Relaxed structures from a DFT study of these cases:
- a 2-atom Pd cluster on bare α-Al2O3(0001)
- a single Pd adatom on bare α-Al2O3(0001)
- a 3-atom Pd cluster on bare α-Al2O3(0001)
- a 4-atom Pd cluster on bare α-Al2O3(0001)
- a 5-atom Pd cluster on bare α-Al2O3(0001)
- a 6-atom Pd cluster on bare α-Al2O3(0001)

They can include metastable forms and reference structures, such as a clean host or a free molecule. Learned potentials proposed many of the starting structures, and made any amorphous part.

A slab (Al56O84Pd5, net moment 2 μB), relaxed in r2SCAN+rVV10 with the first 35 atoms held:
145
Lattice="12.5758 0 0 -6.2879 10.891 0 0 0 25.3" pbc="T T F"
Al 0.001 0 2
Al 8.085 1.556 2
Al 3.594 3.112 2
Al -0.897 4.668 2
Al 7.187 6.224 2
Al 2.696 7.78 2
Al -1.796 9.336 2
O 11.002 0.59 2.137
O 1.299 1.069 2.137
O 3.871 1.453 2.137
O 6.511 2.146 2.137
O 9.383 2.625 2.137
O -0.621 3.009 2.137
O 2.019 3.702 2.137
O 4.892 4.181 2.137
O 7.464 4.565 2.137
O -2.472 5.258 2.137
O 0.401 5.737 2.137
O 2.972 6.121 2.137
O 5.612 6.814 2.137
O -4.091 7.293 2.137
O -1.519 7.677 2.137
O 1.121 8.369 2.137
O 3.994 8.848 2.137
O 6.565 9.233 2.137
O -3.37 9.925 2.137
O -0.498 10.404 2.137
O 2.074 10.789 2.137
Al 5.39 1.038 3.002
Al 0.899 2.593 3.002
Al 8.984 4.149 3.002
Al 4.492 5.705 3.002
Al 0.001 7.261 3.002
Al -4.49 8.817 3.002
Al 3.594 10.373 3.002
Al 2.698 0.519 3.285
Al 10.783 2.082 3.282
Al 6.288 3.634 3.28
Al 1.794 5.183 3.285
Al -2.694 6.739 3.286
Al 5.395 8.294 3.284
Al 0.893 9.855 3.275
O 4.278 0.063 4.279
O 6.806 0.553 4.273
O 9.594 0.921 4.265
O -0.227 1.601 4.304
O 2.289 2.115 4.281
O 5.097 2.492 4.277
O 7.868 3.186 4.259
O 10.389 3.672 4.272
O 0.605 4.04 4.286
O 3.375 4.738 4.287
O 5.882 5.245 4.277
O 8.7 5.608 4.274
O -1.107 6.286 4.279
O 1.4 6.779 4.28
O 4.2 7.177 4.303
O 6.969 7.845 4.285
O -3.086 8.341 4.287
O -0.284 8.706 4.276
O 2.488 9.387 4.285
O 4.999 9.9 4.295
O -4.771 10.266 4.283
Al 8.089 1.585 5.138
Al 3.583 3.11 5.174
Al -0.906 4.666 5.188
Al 7.193 6.228 5.176
Al 2.672 7.763 5.186
Al -1.791 9.332 5.18
Al -6.257 10.874 5.2
Al 3.598 10.376 5.499
Al 5.377 1.034 5.603
Al 0.886 2.592 5.599
Al 8.992 4.16 5.618
Al 4.497 5.717 5.59
Al -0.017 7.247 5.579
Al -4.475 8.815 5.599
O 6.705 2.023 6.411
O 9.21 2.5 6.408
O 7.442 4.801 6.418
O -0.681 10.285 6.432
O 8.422 0.065 6.496
O 1.096 0.97 6.497
O 3.87 1.679 6.469
O -0.622 3.215 6.493
O 2.19 3.593 6.479
O 4.714 4.089 6.476
O -2.277 5.157 6.454
O 0.22 5.651 6.493
O 2.988 6.353 6.488
O 5.776 6.7 6.518
O 8.305 7.201 6.483
O -1.496 7.88 6.501
O 1.294 8.248 6.471
O 6.591 9.441 6.482
O -3.184 9.822 6.489
O 11.09 0.437 6.568
O 3.799 8.839 6.569
Al 6.315 3.617 7.362
Al 0.866 9.852 7.383
Al 2.736 0.527 7.511
Al 10.745 2.133 7.529
Al 1.787 5.179 7.481
Al -2.703 6.718 7.501
Al 5.434 8.291 7.535
Al 8.082 1.603 7.704
Al 0.031 0.003 7.811
Al 3.61 3.097 7.76
Al -0.944 4.659 7.785
Al 7.226 6.19 7.772
Al 2.691 7.776 7.8
Al -1.793 9.37 7.774
Al 3.639 10.384 8.155
O 7.746 3.173 8.427
O 6.897 0.471 8.499
O 4.15 0.014 8.623
O 9.568 1.131 8.608
O -0.403 1.54 8.636
O 2.475 2.015 8.637
O 5.149 2.662 8.607
O 10.493 3.584 8.634
O 0.609 4.259 8.627
O 3.202 4.63 8.615
O 8.726 5.761 8.599
O -1.307 6.188 8.644
O 1.573 6.674 8.641
O 4.216 7.361 8.647
O 6.818 7.721 8.65
O -2.895 8.236 8.638
O -0.25 8.93 8.623
O 2.289 9.357 8.611
O 5.182 9.777 8.615
O -4.734 10.468 8.649
O 6.07 5.084 8.663
Al -0.012 7.253 8.711
Al 0.897 2.605 8.793
Al 4.49 5.705 8.791
Al -4.472 8.805 8.813
Al 5.396 1.038 9.271
Al 8.957 4.156 9.262
Pd 1.176 10.371 10.338
Pd 6.31 3.432 10.37
Pd 8.525 1.76 10.865
Pd 6.028 1.204 11.637
Pd 8.354 4.175 11.629

A slab (Al56O84Pd5, net moment 2 μB), relaxed in r2SCAN+rVV10 with the first 35 atoms held:
145
Lattice="12.5758 0 0 -6.2879 10.891 0 0 0 25.3" pbc="T T F"
Al 0.001 0 2
Al 8.085 1.556 2
Al 3.594 3.112 2
Al -0.897 4.668 2
Al 7.187 6.224 2
Al 2.696 7.78 2
Al -1.796 9.336 2
O 11.002 0.59 2.137
O 1.299 1.069 2.137
O 3.871 1.453 2.137
O 6.511 2.146 2.137
O 9.383 2.625 2.137
O -0.621 3.009 2.137
O 2.019 3.702 2.137
O 4.892 4.181 2.137
O 7.464 4.565 2.137
O -2.472 5.258 2.137
O 0.401 5.737 2.137
O 2.972 6.121 2.137
O 5.612 6.814 2.137
O -4.091 7.293 2.137
O -1.519 7.677 2.137
O 1.121 8.369 2.137
O 3.994 8.848 2.137
O 6.565 9.233 2.137
O -3.37 9.925 2.137
O -0.498 10.404 2.137
O 2.074 10.789 2.137
Al 5.39 1.038 3.002
Al 0.899 2.593 3.002
Al 8.984 4.149 3.002
Al 4.492 5.705 3.002
Al 0.001 7.261 3.002
Al -4.49 8.817 3.002
Al 3.594 10.373 3.002
Al 2.695 0.52 3.286
Al 10.781 2.073 3.281
Al 6.29 3.63 3.286
Al 1.798 5.187 3.28
Al -2.695 6.743 3.281
Al 5.391 8.299 3.284
Al 0.898 9.854 3.285
O 4.277 0.063 4.289
O 6.791 0.562 4.29
O 9.593 0.931 4.282
O -0.216 1.616 4.279
O 2.304 2.113 4.28
O 5.104 2.492 4.291
O 7.867 3.173 4.287
O 10.378 3.67 4.268
O 0.615 4.043 4.267
O 3.385 4.733 4.281
O 5.892 5.229 4.283
O 8.693 5.602 4.282
O -1.114 6.291 4.269
O 1.405 6.787 4.281
O 4.205 7.159 4.284
O 6.97 7.839 4.285
O -3.093 8.342 4.281
O -0.285 8.717 4.285
O 2.481 9.4 4.282
O 4.997 9.894 4.282
O -4.778 10.263 4.277
Al -0.898 4.665 5.126
Al 8.089 1.555 5.182
Al 3.592 3.114 5.179
Al 7.186 6.22 5.177
Al 2.694 7.786 5.173
Al -1.8 9.335 5.181
Al -6.281 10.889 5.175
Al 5.39 1.039 5.591
Al 0.902 2.582 5.607
Al 8.977 4.147 5.598
Al 4.499 5.706 5.576
Al -0.001 7.273 5.598
Al -4.493 8.822 5.581
Al 3.594 10.37 5.581
O -0.627 3.229 6.442
O 2.211 3.598 6.445
O -2.292 5.152 6.449
O 0.223 5.631 6.433
O 8.381 0.102 6.494
O 11.175 0.473 6.472
O 1.113 0.952 6.457
O 3.882 1.663 6.493
O 6.686 2.038 6.496
O 9.205 2.524 6.474
O 4.703 4.106 6.506
O 7.467 4.779 6.476
O 2.985 6.328 6.479
O 5.78 6.697 6.489
O 8.299 7.2 6.481
O -1.523 7.896 6.457
O 1.307 8.255 6.48
O 3.809 8.756 6.484
O 6.581 9.433 6.487
O -3.207 9.808 6.497
O -0.68 10.313 6.493
Al 10.801 2.062 7.433
Al 1.8 5.179 7.379
Al -2.699 6.746 7.429
Al 2.677 0.535 7.495
Al 6.294 3.634 7.49
Al 5.392 8.304 7.48
Al 0.898 9.845 7.491
Al -0.887 4.673 7.66
Al 0.011 0.026 7.762
Al 8.098 1.57 7.769
Al 3.559 3.103 7.776
Al 7.197 6.212 7.763
Al 2.683 7.782 7.76
Al -1.788 9.325 7.768
O 0.643 4.212 8.531
O -1.281 6.213 8.53
O 6.971 0.453 8.631
O 9.623 1.157 8.633
O -0.385 1.566 8.582
O 2.418 2.019 8.613
O 5.102 2.703 8.633
O 7.71 3.096 8.642
O -2.021 3.579 8.585
O 3.165 4.652 8.637
O 6.077 5.113 8.642
O 8.728 5.795 8.622
O 1.547 6.652 8.623
O 4.205 7.362 8.622
O 6.791 7.741 8.623
O -2.909 8.21 8.636
O -0.269 8.893 8.629
O 2.297 9.3 8.641
O 5.173 9.794 8.621
O -4.772 10.48 8.643
O -2.198 10.857 8.632
Al 5.389 1.04 8.743
Al 4.497 5.701 8.707
Al -4.488 8.818 8.723
Al 3.595 10.379 8.745
Al 8.984 4.16 8.995
Al -0.001 7.266 9.063
Al 0.881 2.573 9.199
Pd 1.159 5.06 10.464
Pd -1.395 3.574 10.664
Pd -1.344 6.122 10.8
Pd 0.985 2.713 11.62
Pd -0.311 4.747 12.712

A slab (Al56O84Pd5, net moment 2 μB), relaxed in r2SCAN+rVV10 with the first 35 atoms held:
145
Lattice="12.5758 0 0 -6.2879 10.891 0 0 0 25.3" pbc="T T F"
Al 0.001 0 2
Al 8.085 1.556 2
Al 3.594 3.112 2
Al -0.897 4.668 2
Al 7.187 6.224 2
Al 2.696 7.78 2
Al -1.796 9.336 2
O 11.002 0.59 2.137
O 1.299 1.069 2.137
O 3.871 1.453 2.137
O 6.511 2.146 2.137
O 9.383 2.625 2.137
O -0.621 3.009 2.137
O 2.019 3.702 2.137
O 4.892 4.181 2.137
O 7.464 4.565 2.137
O -2.472 5.258 2.137
O 0.401 5.737 2.137
O 2.972 6.121 2.137
O 5.612 6.814 2.137
O -4.091 7.293 2.137
O -1.519 7.677 2.137
O 1.121 8.369 2.137
O 3.994 8.848 2.137
O 6.565 9.233 2.137
O -3.37 9.925 2.137
O -0.498 10.404 2.137
O 2.074 10.789 2.137
Al 5.39 1.038 3.002
Al 0.899 2.593 3.002
Al 8.984 4.149 3.002
Al 4.492 5.705 3.002
Al 0.001 7.261 3.002
Al -4.49 8.817 3.002
Al 3.594 10.373 3.002
Al 2.699 0.518 3.284
Al 10.783 2.081 3.28
Al 6.288 3.634 3.281
Al 1.795 5.186 3.283
Al -2.695 6.741 3.286
Al 5.394 8.294 3.283
Al 0.893 9.853 3.279
O 4.282 0.061 4.282
O 6.807 0.554 4.284
O 9.591 0.926 4.273
O -0.225 1.603 4.298
O 2.292 2.114 4.28
O 5.102 2.489 4.278
O 7.869 3.184 4.265
O 10.386 3.67 4.276
O 0.606 4.039 4.281
O 3.375 4.734 4.283
O 5.883 5.24 4.275
O 8.697 5.606 4.277
O -1.109 6.287 4.276
O 1.4 6.78 4.279
O 4.198 7.173 4.296
O 6.971 7.845 4.283
O -3.087 8.341 4.287
O -0.285 8.708 4.277
O 2.485 9.393 4.285
O 4.998 9.902 4.289
O -4.77 10.267 4.282
Al 8.086 1.585 5.147
Al 3.589 3.109 5.171
Al -0.904 4.67 5.179
Al 7.186 6.226 5.18
Al 2.673 7.769 5.191
Al -1.787 9.331 5.184
Al -6.26 10.874 5.192
Al 3.595 10.373 5.506
Al 5.385 1.027 5.605
Al 0.892 2.593 5.588
Al 8.988 4.165 5.615
Al 4.492 5.717 5.584
Al -0.012 7.251 5.585
Al -4.476 8.809 5.594
O 6.705 2.03 6.435
O 9.195 2.511 6.437
O 7.448 4.79 6.436
O 8.432 0.073 6.525
O 1.094 0.972 6.493
O 3.869 1.67 6.465
O -0.617 3.211 6.477
O 2.188 3.589 6.477
O 4.704 4.09 6.469
O -2.277 5.157 6.454
O 0.217 5.64 6.482
O 2.985 6.344 6.484
O 5.78 6.704 6.493
O 8.305 7.195 6.486
O -1.504 7.879 6.494
O 1.289 8.243 6.471
O 3.809 8.822 6.534
O 6.589 9.443 6.476
O -3.188 9.819 6.488
O -0.674 10.287 6.461
O 11.099 0.448 6.552
Al 6.289 3.64 7.403
Al 2.719 0.522 7.492
Al 10.764 2.127 7.484
Al 1.786 5.18 7.479
Al -2.7 6.719 7.498
Al 5.424 8.286 7.515
Al 0.88 9.829 7.47
Al 8.071 1.596 7.711
Al 3.6 3.1 7.752
Al -0.929 4.668 7.766
Al 7.218 6.189 7.774
Al 2.684 7.772 7.798
Al -1.792 9.352 7.771
Al -6.27 10.888 7.801
Al 3.604 10.356 8.187
O 6.931 0.459 8.548
O 7.709 3.155 8.514
O 9.588 1.133 8.616
O -0.41 1.537 8.633
O 2.474 2.007 8.631
O 5.135 2.683 8.599
O 10.507 3.573 8.596
O 0.607 4.252 8.621
O 3.195 4.628 8.615
O 6.065 5.093 8.634
O 8.726 5.756 8.61
O -1.301 6.187 8.644
O 1.566 6.662 8.637
O 4.217 7.354 8.628
O 6.809 7.724 8.64
O -2.905 8.228 8.636
O -0.277 8.924 8.65
O 2.287 9.325 8.592
O 5.168 9.776 8.602
O -4.746 10.47 8.641
O -2.164 10.889 8.625
Al 0.896 2.599 8.772
Al 4.492 5.698 8.762
Al -0.008 7.259 8.767
Al -4.481 8.807 8.79
Al 5.385 1.056 9.096
Al 8.998 4.158 9.244
Pd 6.849 3.103 10.583
Pd 9.286 1.786 10.708
Pd 7.05 0.489 10.817
Pd 8.962 4.218 11.682
Pd 7.734 2.04 12.782

A slab (Al56O84Pd5, net moment 2 μB), relaxed in PBEsol with the first 35 atoms held:
145
Lattice="12.5758 0 0 -6.2879 10.891 0 0 0 25.3" pbc="T T F"
Al 0.001 0 2
Al 8.085 1.556 2
Al 3.594 3.112 2
Al -0.897 4.668 2
Al 7.187 6.224 2
Al 2.696 7.78 2
Al -1.796 9.336 2
O 11.002 0.59 2.137
O 1.299 1.069 2.137
O 3.871 1.453 2.137
O 6.511 2.146 2.137
O 9.383 2.625 2.137
O -0.621 3.009 2.137
O 2.019 3.702 2.137
O 4.892 4.181 2.137
O 7.464 4.565 2.137
O -2.472 5.258 2.137
O 0.401 5.737 2.137
O 2.972 6.121 2.137
O 5.612 6.814 2.137
O -4.091 7.293 2.137
O -1.519 7.677 2.137
O 1.121 8.369 2.137
O 3.994 8.848 2.137
O 6.565 9.233 2.137
O -3.37 9.925 2.137
O -0.498 10.404 2.137
O 2.074 10.789 2.137
Al 5.39 1.038 3.002
Al 0.899 2.593 3.002
Al 8.984 4.149 3.002
Al 4.492 5.705 3.002
Al 0.001 7.261 3.002
Al -4.49 8.817 3.002
Al 3.594 10.373 3.002
Al 2.698 0.519 3.298
Al 10.784 2.082 3.295
Al 6.287 3.634 3.293
Al 1.794 5.183 3.299
Al -2.694 6.739 3.299
Al 5.395 8.294 3.297
Al 0.893 9.854 3.288
O 4.276 0.065 4.288
O 6.806 0.55 4.282
O 9.597 0.921 4.272
O -0.229 1.603 4.315
O 2.288 2.113 4.291
O 5.098 2.493 4.285
O 7.868 3.188 4.267
O 10.389 3.671 4.282
O 0.607 4.042 4.298
O 3.373 4.739 4.297
O 5.88 5.242 4.286
O 8.702 5.61 4.284
O -1.109 6.288 4.289
O 1.4 6.777 4.291
O 4.203 7.178 4.314
O 6.968 7.847 4.297
O -3.085 8.339 4.299
O -0.281 8.706 4.286
O 2.486 9.387 4.295
O 5 9.896 4.305
O -4.769 10.267 4.294
Al 8.09 1.585 5.147
Al 3.582 3.11 5.186
Al -0.907 4.667 5.203
Al 7.192 6.229 5.188
Al 2.673 7.762 5.2
Al -1.79 9.333 5.194
Al -6.258 10.875 5.215
Al 3.599 10.376 5.514
Al 5.377 1.034 5.617
Al 0.886 2.593 5.613
Al 8.992 4.16 5.635
Al 4.496 5.717 5.606
Al -0.017 7.247 5.591
Al -4.474 8.815 5.616
O 6.707 2.025 6.422
O 9.216 2.495 6.421
O 7.44 4.806 6.431
O -0.683 10.283 6.447
O 8.424 0.065 6.513
O 1.098 0.972 6.518
O 3.871 1.681 6.489
O -0.621 3.215 6.516
O 2.188 3.594 6.501
O 4.712 4.089 6.495
O -2.276 5.159 6.473
O 0.22 5.655 6.516
O 2.989 6.351 6.508
O 5.773 6.699 6.542
O 8.306 7.202 6.509
O -1.491 7.878 6.529
O 1.292 8.247 6.493
O 6.591 9.44 6.504
O -3.185 9.824 6.512
O 11.091 0.439 6.588
O 3.798 8.837 6.591
Al 6.313 3.618 7.376
Al 0.865 9.852 7.402
Al 2.737 0.528 7.54
Al 1.787 5.179 7.509
Al -2.703 6.716 7.534
Al 10.745 2.135 7.556
Al 5.433 8.29 7.564
Al 8.085 1.607 7.724
Al 0.029 0.002 7.838
Al 3.61 3.096 7.786
Al -0.949 4.66 7.815
Al 7.229 6.185 7.799
Al 2.692 7.776 7.828
Al -1.791 9.375 7.804
Al 3.637 10.385 8.178
O 7.751 3.186 8.43
O 6.891 0.474 8.504
O 9.567 1.137 8.647
O 5.157 2.664 8.641
O 3.194 4.625 8.65
O 8.728 5.761 8.64
O 2.28 9.361 8.646
O 4.149 0.019 8.658
O -0.414 1.536 8.67
O 2.482 2.01 8.673
O 10.493 3.581 8.672
O 0.609 4.27 8.661
O 6.075 5.072 8.697
O -1.316 6.185 8.684
O 1.58 6.67 8.674
Al -0.013 7.253 8.681
O 4.216 7.37 8.687
O 6.808 7.713 8.687
O -2.885 8.231 8.674
O -0.245 8.942 8.659
O 5.182 9.774 8.651
O -4.733 10.476 8.684
Al 0.895 2.606 8.779
Al 4.49 5.705 8.794
Al -4.472 8.803 8.804
Al 5.404 1.033 9.33
Al 8.953 4.15 9.319
Pd 1.156 10.379 10.337
Pd 6.331 3.407 10.352
Pd 8.51 1.752 10.842
Pd 6.058 1.215 11.673
Pd 8.325 4.134 11.676

A slab (Al56O84Pd5), relaxed in rev-vdW-DF2 with the first 35 atoms held:
145
Lattice="12.5758 0 0 -6.2879 10.891 0 0 0 25.3" pbc="T T F"
Al 0.001 0 2
Al 8.085 1.556 2
Al 3.594 3.112 2
Al -0.897 4.668 2
Al 7.187 6.224 2
Al 2.696 7.78 2
Al -1.796 9.336 2
O 11.002 0.59 2.137
O 1.299 1.069 2.137
O 3.871 1.453 2.137
O 6.511 2.146 2.137
O 9.383 2.625 2.137
O -0.621 3.009 2.137
O 2.019 3.702 2.137
O 4.892 4.181 2.137
O 7.464 4.565 2.137
O -2.472 5.258 2.137
O 0.401 5.737 2.137
O 2.972 6.121 2.137
O 5.612 6.814 2.137
O -4.091 7.293 2.137
O -1.519 7.677 2.137
O 1.121 8.369 2.137
O 3.994 8.848 2.137
O 6.565 9.233 2.137
O -3.37 9.925 2.137
O -0.498 10.404 2.137
O 2.074 10.789 2.137
Al 5.39 1.038 3.002
Al 0.899 2.593 3.002
Al 8.984 4.149 3.002
Al 4.492 5.705 3.002
Al 0.001 7.261 3.002
Al -4.49 8.817 3.002
Al 3.594 10.373 3.002
Al 2.697 0.519 3.305
Al 10.783 2.081 3.303
Al 6.288 3.634 3.299
Al 1.794 5.184 3.306
Al -2.694 6.74 3.305
Al 5.394 8.295 3.305
Al 0.893 9.854 3.297
O 4.276 0.064 4.3
O 6.805 0.55 4.293
O 9.598 0.923 4.286
O -0.229 1.604 4.324
O 2.291 2.112 4.301
O 5.1 2.492 4.294
O 7.866 3.185 4.279
O 10.389 3.671 4.292
O 0.606 4.042 4.306
O 3.372 4.739 4.304
O 5.883 5.24 4.295
O 8.701 5.609 4.293
O -1.111 6.288 4.3
O 1.399 6.777 4.298
O 4.203 7.177 4.322
O 6.968 7.847 4.302
O -3.086 8.338 4.307
O -0.283 8.709 4.296
O 2.485 9.389 4.306
O 5 9.897 4.314
O -4.769 10.269 4.302
Al 8.091 1.58 5.165
Al 3.585 3.112 5.193
Al -0.904 4.668 5.213
Al 7.191 6.229 5.194
Al 2.672 7.764 5.209
Al -1.791 9.331 5.205
Al -6.26 10.876 5.223
Al 3.6 10.374 5.544
Al 5.378 1.03 5.63
Al 0.886 2.593 5.632
Al 8.994 4.16 5.644
Al 4.494 5.719 5.629
Al -0.017 7.247 5.616
Al -4.475 8.816 5.631
O 6.701 2.026 6.447
O 9.211 2.503 6.449
O 8.411 0.072 6.528
O 1.102 0.971 6.535
O 3.873 1.679 6.51
O -0.625 3.213 6.534
O 2.191 3.598 6.518
O 4.714 4.085 6.505
O 7.442 4.8 6.455
O -2.279 5.16 6.496
O 0.22 5.646 6.529
O 2.98 6.35 6.522
O 8.309 7.201 6.519
O -1.499 7.883 6.544
O 1.291 8.25 6.508
O 6.588 9.44 6.519
O -3.186 9.826 6.527
O -0.678 10.283 6.476
O 11.1 0.446 6.605
O 5.783 6.703 6.551
O 3.808 8.821 6.597
Al 6.314 3.616 7.387
Al 0.874 9.851 7.434
Al 1.786 5.183 7.521
Al -2.7 6.724 7.542
Al 2.732 0.53 7.55
Al 10.743 2.131 7.574
Al 5.43 8.288 7.571
Al 8.082 1.601 7.753
Al 3.604 3.107 7.798
Al -0.943 4.661 7.832
Al 7.225 6.199 7.807
Al 2.693 7.774 7.84
Al -1.793 9.373 7.822
Al 0.029 0.004 7.853
Al 3.632 10.386 8.283
O 7.737 3.171 8.486
O 6.89 0.477 8.559
O 4.14 0.017 8.68
O 9.563 1.145 8.678
O -0.409 1.537 8.701
O 2.48 2.018 8.7
O 5.147 2.677 8.668
O 10.492 3.586 8.7
O 0.61 4.266 8.691
O 3.197 4.633 8.677
O 6.065 5.09 8.718
O 8.723 5.767 8.655
O -1.31 6.19 8.709
O 1.578 6.672 8.706
O 4.216 7.36 8.712
O 6.811 7.718 8.711
O -2.892 8.237 8.702
O -0.252 8.939 8.706
O 2.279 9.349 8.66
O 5.189 9.771 8.681
O -4.737 10.476 8.712
Al -0.009 7.255 8.826
Al 0.895 2.606 8.876
Al -4.475 8.808 8.893
Al 4.479 5.706 8.957
Al 5.384 1.042 9.343
Al 8.949 4.158 9.319
Pd 6.21 3.558 10.399
Pd 1.017 10.39 10.469
Pd 8.312 1.772 11.031
Pd 5.839 1.382 11.731
Pd 8.281 4.226 11.687

A slab (Al56O84Pd5, net moment 2 μB), relaxed in PBEsol with the first 35 atoms held:
145
Lattice="12.5758 0 0 -6.2879 10.891 0 0 0 25.3" pbc="T T F"
Al 0.001 0 2
Al 8.085 1.556 2
Al 3.594 3.112 2
Al -0.897 4.668 2
Al 7.187 6.224 2
Al 2.696 7.78 2
Al -1.796 9.336 2
O 11.002 0.59 2.137
O 1.299 1.069 2.137
O 3.871 1.453 2.137
O 6.511 2.146 2.137
O 9.383 2.625 2.137
O -0.621 3.009 2.137
O 2.019 3.702 2.137
O 4.892 4.181 2.137
O 7.464 4.565 2.137
O -2.472 5.258 2.137
O 0.401 5.737 2.137
O 2.972 6.121 2.137
O 5.612 6.814 2.137
O -4.091 7.293 2.137
O -1.519 7.677 2.137
O 1.121 8.369 2.137
O 3.994 8.848 2.137
O 6.565 9.233 2.137
O -3.37 9.925 2.137
O -0.498 10.404 2.137
O 2.074 10.789 2.137
Al 5.39 1.038 3.002
Al 0.899 2.593 3.002
Al 8.984 4.149 3.002
Al 4.492 5.705 3.002
Al 0.001 7.261 3.002
Al -4.49 8.817 3.002
Al 3.594 10.373 3.002
Al 2.695 0.52 3.297
Al 10.781 2.073 3.292
Al 6.29 3.63 3.297
Al 1.798 5.187 3.292
Al -2.695 6.743 3.292
Al 5.391 8.299 3.296
Al 0.898 9.854 3.296
O 4.275 0.065 4.3
O 6.791 0.561 4.3
O 9.596 0.931 4.29
O -0.217 1.617 4.288
O 2.304 2.111 4.289
O 5.105 2.493 4.303
O 7.865 3.174 4.296
O 10.377 3.669 4.276
O 0.618 4.043 4.275
O 3.384 4.735 4.289
O 5.891 5.227 4.29
O 8.695 5.603 4.292
O -1.115 6.293 4.278
O 1.406 6.786 4.29
O 4.206 7.16 4.294
O 6.968 7.838 4.295
O -3.094 8.34 4.29
O -0.283 8.719 4.294
O 2.48 9.403 4.289
O 4.997 9.892 4.292
O -4.776 10.262 4.285
Al -0.898 4.666 5.136
Al 0.009 -0.001 5.188
Al 8.091 1.556 5.195
Al 3.59 3.114 5.194
Al 7.184 6.217 5.191
Al 2.693 7.788 5.187
Al -1.8 9.334 5.194
Al 5.39 1.04 5.604
Al 0.902 2.582 5.622
Al 8.977 4.147 5.614
Al 4.498 5.705 5.585
Al 0 7.272 5.614
Al -4.493 8.821 5.589
Al 3.594 10.37 5.591
O 8.384 0.099 6.515
O 11.175 0.47 6.491
O 1.114 0.95 6.471
O 3.883 1.661 6.516
O 6.684 2.038 6.519
O 9.206 2.522 6.489
O -0.634 3.227 6.452
O 2.214 3.598 6.458
O 4.704 4.113 6.532
O 7.466 4.779 6.492
O -2.29 5.154 6.468
O 0.223 5.63 6.45
O 2.988 6.327 6.5
O 5.774 6.694 6.511
O 8.297 7.202 6.502
O -1.524 7.895 6.473
O 1.309 8.256 6.496
O 3.809 8.76 6.503
O 6.585 9.429 6.508
O -3.212 9.805 6.521
O -0.68 10.315 6.514
Al 1.802 5.178 7.408
Al -2.702 6.747 7.45
Al 2.673 0.537 7.527
Al 10.801 2.06 7.456
Al 6.297 3.636 7.522
Al 5.392 8.302 7.511
Al 0.899 9.844 7.518
Al -0.887 4.67 7.68
Al 0.013 0.027 7.789
Al 8.101 1.573 7.797
Al 3.554 3.103 7.808
Al 7.198 6.207 7.792
Al 2.681 7.781 7.789
Al -1.787 9.323 7.795
O 0.648 4.203 8.541
O -0.388 1.565 8.611
O -2.014 3.57 8.618
O -1.286 6.213 8.562
O 6.98 0.449 8.661
Al 5.389 1.04 8.714
O 9.628 1.165 8.662
O 2.415 2.017 8.653
O 5.103 2.712 8.664
O 7.71 3.097 8.678
O 3.153 4.649 8.668
O 6.086 5.107 8.678
Al 4.497 5.699 8.659
O 8.733 5.8 8.651
O 1.549 6.644 8.654
O 4.206 7.37 8.651
O 6.783 7.735 8.654
O -2.903 8.2 8.665
Al -4.488 8.818 8.679
O -0.267 8.899 8.661
O 2.287 9.295 8.676
O 5.182 9.789 8.651
Al 3.595 10.377 8.717
O -4.771 10.489 8.678
O -2.207 10.853 8.662
Al 8.99 4.162 9.046
Al 0.005 7.27 9.103
Al 0.875 2.571 9.253
Pd 1.027 5.016 10.503
Pd -1.407 3.56 10.691
Pd -1.387 6.108 10.78
Pd 0.906 2.703 11.698
Pd -0.38 4.776 12.729
